Relaxed crystal structures

TaPt7 (P4/mmm), relaxed in r2SCAN:
{"group": "P4/mmm", "cell": {"a": 5.607, "c": 3.931}, "sites": [["Ta", "1a", 0, 0, 0], ["Pt", "1c", 0.5, 0.5, 0], ["Pt", "2f", 0, 0.5, 0], ["Pt", "4k", 0.2449, 0.2449, 0.5]]}

TaIr7 (P4/mmm), no spin, relaxed in r2SCAN:
{"group": "P4/mmm", "cell": {"a": 3.871, "c": 15.51}, "sites": [["Ir", "2f", 0, 0.5, 0], ["Ta", "2g", 0, 0, 0.127], ["Ir", "2h", 0.5, 0.5, 0.1259], ["Ir", "4i", 0, 0.5, 0.2517], ["Ir", "2g", 0, 0, 0.3801], ["Ir", "2h", 0.5, 0.5, 0.3752], ["Ir", "2e", 0, 0.5, 0.5]]}

TaW2Pt2 (P4/mmm), relaxed in r2SCAN:
{"group": "P4/mmm", "cell": {"a": 3.289, "c": 14.842}, "sites": [["W", "1a", 0, 0, 0], ["Ta", "2h", 0.5, 0.5, 0.1076], ["Pt", "2g", 0, 0, 0.201], ["Pt", "2h", 0.5, 0.5, 0.3073], ["W", "2g", 0, 0, 0.3969], ["W", "1d", 0.5, 0.5, 0.5]]}

TaRh3Pt4 (P4/mmm), no spin, relaxed in r2SCAN:
{"group": "P4/mmm", "cell": {"a": 2.756, "c": 15.737}, "sites": [["Ta", "1a", 0, 0, 0], ["Pt", "2h", 0.5, 0.5, 0.1253], ["Pt", "2g", 0, 0, 0.2608], ["Rh", "2h", 0.5, 0.5, 0.3837], ["Rh", "1b", 0, 0, 0.5]]}

Ta4Rh13Pt3 (P4/mmm), relaxed in r2SCAN:
{"group": "P4/mmm", "cell": {"a": 3.866, "c": 38.888}, "sites": [["Rh", "2f", 0, 0.5, 0], ["Ta", "2g", 0, 0, 0.0497], ["Rh", "2h", 0.5, 0.5, 0.0497], ["Rh", "4i", 0, 0.5, 0.0993], ["Ta", "2g", 0, 0, 0.1491], ["Rh", "2h", 0.5, 0.5, 0.149], ["Rh", "4i", 0, 0.5, 0.1986], ["Ta", "2g", 0, 0, 0.2485], ["Rh", "2h", 0.5, 0.5, 0.2484], ["Rh", "4i", 0, 0.5, 0.2979], ["Ta", "2g", 0, 0, 0.3482], ["Rh", "2h", 0.5, 0.5, 0.3475], ["Rh", "4i", 0, 0.5, 0.3961], ["Pt", "2g", 0, 0, 0.449], ["Pt", "2h", 0.5, 0.5, 0.446], ["Pt", "2e", 0, 0.5, 0.5]]}

Ta4Rh9Pt7 (P4/mmm), relaxed in r2SCAN:
{"group": "P4/mmm", "cell": {"a": 3.92, "c": 38.564}, "sites": [["Rh", "2f", 0, 0.5, 0], ["Ta", "2g", 0, 0, 0.0498], ["Pt", "2h", 0.5, 0.5, 0.0498], ["Rh", "4i", 0, 0.5, 0.0995], ["Ta", "2g", 0, 0, 0.1495], ["Pt", "2h", 0.5, 0.5, 0.1492], ["Rh", "4i", 0, 0.5, 0.1989], ["Ta", "2g", 0, 0, 0.2493], ["Pt", "2h", 0.5, 0.5, 0.2487], ["Rh", "4i", 0, 0.5, 0.2982], ["Ta", "2g", 0, 0, 0.3499], ["Pt", "2h", 0.5, 0.5, 0.3478], ["Rh", "4i", 0, 0.5, 0.3966], ["Pt", "2g", 0, 0, 0.4496], ["Pt", "2h", 0.5, 0.5, 0.4466], ["Pt", "2e", 0, 0.5, 0.5]]}

TaRh2Pt (P4/mmm), no spin, relaxed in r2SCAN:
{"group": "P4/mmm", "cell": {"a": 3.927, "c": 3.832}, "sites": [["Ta", "1a", 0, 0, 0], ["Pt", "1c", 0.5, 0.5, 0], ["Rh", "2e", 0, 0.5, 0.5]]}

Ta4Rh9Pt7 (P4/mmm), relaxed in PBEsol:
{"group": "P4/mmm", "cell": {"a": 3.902, "c": 38.361}, "sites": [["Rh", "2f", 0, 0.5, 0], ["Ta", "2g", 0, 0, 0.0498], ["Pt", "2h", 0.5, 0.5, 0.0498], ["Rh", "4i", 0, 0.5, 0.0996], ["Ta", "2g", 0, 0, 0.1496], ["Pt", "2h", 0.5, 0.5, 0.1494], ["Rh", "4i", 0, 0.5, 0.1991], ["Ta", "2g", 0, 0, 0.2494], ["Pt", "2h", 0.5, 0.5, 0.2489], ["Rh", "4i", 0, 0.5, 0.2985], ["Ta", "2g", 0, 0, 0.3499], ["Pt", "2h", 0.5, 0.5, 0.3482], ["Rh", "4i", 0, 0.5, 0.3971], ["Pt", "2g", 0, 0, 0.4495], ["Pt", "2h", 0.5, 0.5, 0.447], ["Pt", "2e", 0, 0.5, 0.5]]}

Ta4Rh7Pt9 (P4/mmm), relaxed in r2SCAN:
{"group": "P4/mmm", "cell": {"a": 3.932, "c": 38.748}, "sites": [["Rh", "2f", 0, 0.5, 0], ["Ta", "2g", 0, 0, 0.0494], ["Pt", "2h", 0.5, 0.5, 0.0494], ["Rh", "4i", 0, 0.5, 0.0988], ["Ta", "2g", 0, 0, 0.1482], ["Pt", "2h", 0.5, 0.5, 0.1482], ["Rh", "4i", 0, 0.5, 0.1976], ["Ta", "2g", 0, 0, 0.247], ["Pt", "2h", 0.5, 0.5, 0.2469], ["Rh", "4i", 0, 0.5, 0.2962], ["Ta", "2g", 0, 0, 0.346], ["Pt", "2h", 0.5, 0.5, 0.3454], ["Pt", "4i", 0, 0.5, 0.3953], ["Pt", "2g", 0, 0, 0.4501], ["Pt", "2h", 0.5, 0.5, 0.4473], ["Pt", "2e", 0, 0.5, 0.5]]}

Ta4Ru2Rh7Pt7 (P4/mmm), relaxed in r2SCAN:
{"group": "P4/mmm", "cell": {"a": 3.917, "c": 38.571}, "sites": [["Rh", "2f", 0, 0.5, 0], ["Ta", "2g", 0, 0, 0.0499], ["Pt", "2h", 0.5, 0.5, 0.0498], ["Rh", "4i", 0, 0.5, 0.0995], ["Ta", "2g", 0, 0, 0.1496], ["Pt", "2h", 0.5, 0.5, 0.1493], ["Rh", "4i", 0, 0.5, 0.199], ["Ta", "2g", 0, 0, 0.2495], ["Pt", "2h", 0.5, 0.5, 0.2488], ["Rh", "4i", 0, 0.5, 0.2983], ["Ta", "2g", 0, 0, 0.3503], ["Pt", "2h", 0.5, 0.5, 0.3481], ["Ru", "4i", 0, 0.5, 0.3978], ["Pt", "2g", 0, 0, 0.4487], ["Pt", "2h", 0.5, 0.5, 0.4462], ["Pt", "2e", 0, 0.5, 0.5]]}

Ta4Ni2Rh7Pt7 (P4/mmm), relaxed in r2SCAN:
{"group": "P4/mmm", "cell": {"a": 3.914, "c": 37.862}, "sites": [["Rh", "2f", 0, 0.5, 0], ["Ta", "2g", 0, 0, 0.0508], ["Pt", "2h", 0.5, 0.5, 0.0508], ["Rh", "4i", 0, 0.5, 0.1015], ["Ta", "2g", 0, 0, 0.1524], ["Pt", "2h", 0.5, 0.5, 0.1523], ["Rh", "4i", 0, 0.5, 0.2031], ["Ta", "2g", 0, 0, 0.2538], ["Pt", "2h", 0.5, 0.5, 0.2539], ["Rh", "4i", 0, 0.5, 0.3048], ["Ta", "2g", 0, 0, 0.3551], ["Pt", "2h", 0.5, 0.5, 0.3557], ["Ni", "4i", 0, 0.5, 0.4007], ["Pt", "2g", 0, 0, 0.4472], ["Pt", "2h", 0.5, 0.5, 0.4461], ["Pt", "2e", 0, 0.5, 0.5]]}

TaPt5 (Cmmm), no spin, relaxed in r2SCAN:
{"group": "Cmmm", "cell": {"a": 3.931, "b": 11.835, "c": 4.01}, "sites": [["Ta", "2a", 0, 0, 0], ["Pt", "2c", 0.5, 0, 0.5], ["Pt", "4i", 0, 0.3416, 0], ["Pt", "4j", 0, 0.1645, 0.5]]}

Ta4Rh9Pt7 (Pmm2), relaxed in r2SCAN:
{"group": "Pmm2", "cell": {"a": 3.898, "b": 3.954, "c": 19.264}, "sites": [["Rh", "1c", 0.5, 0, 0], ["Rh", "1b", 0, 0.5, 0], ["Ta", "1a", 0, 0, 0.1007], ["Pt", "1d", 0.5, 0.5, 0.0985], ["Rh", "1c", 0.5, 0, 0.1949], ["Pt", "1b", 0, 0.5, 0.2001], ["Rh", "1a", 0, 0, 0.3065], ["Pt", "1d", 0.5, 0.5, 0.3015], ["Ta", "1c", 0.5, 0, 0.4004], ["Pt", "1b", 0, 0.5, 0.4031], ["Rh", "1a", 0, 0, 0.5017], ["Rh", "1d", 0.5, 0.5, 0.5017], ["Ta", "1c", 0.5, 0, 0.6025], ["Pt", "1b", 0, 0.5, 0.6003], ["Rh", "1a", 0, 0, 0.6975], ["Pt", "1d", 0.5, 0.5, 0.7024], ["Rh", "1c", 0.5, 0, 0.8057], ["Rh", "1b", 0, 0.5, 0.8019], ["Ta", "1a", 0, 0, 0.8978], ["Pt", "1d", 0.5, 0.5, 0.9012]]}

Ta4Rh9Pt7 (Pm), relaxed in r2SCAN:
{"group": "Pm", "cell": {"a": 6.167, "b": 7.846, "c": 6.171, "beta": 90.07}, "sites": [["Ta", "1a", 0, 0, 0], ["Pt", "1a", 0.1996, 0, 0.3963], ["Pt", "1a", 0.8026, 0, 0.6015], ["Pt", "1a", 0.6044, 0, 0.1968], ["Pt", "1a", 0.398, 0, 0.8007], ["Ta", "1b", 0.0032, 0.5, 0.0019], ["Rh", "1b", 0.1985, 0.5, 0.3986], ["Pt", "1b", 0.8071, 0.5, 0.602], ["Pt", "1b", 0.6003, 0.5, 0.1989], ["Pt", "1b", 0.3973, 0.5, 0.7985], ["Ta", "2c", 0.4989, 0.2508, 0.4976], ["Rh", "2c", 0.7034, 0.2506, 0.8978], ["Rh", "2c", 0.2992, 0.2517, 0.1013], ["Rh", "2c", 0.1034, 0.251, 0.6976], ["Rh", "2c", 0.9019, 0.2526, 0.2974]]}

TaRh4 (I4/m), relaxed in r2SCAN:
{"group": "I4/m", "cell": {"a": 6.076, "c": 3.901}, "sites": [["Ta", "2a", 0, 0, 0], ["Rh", "8h", 0.1965, 0.3977, 0]]}
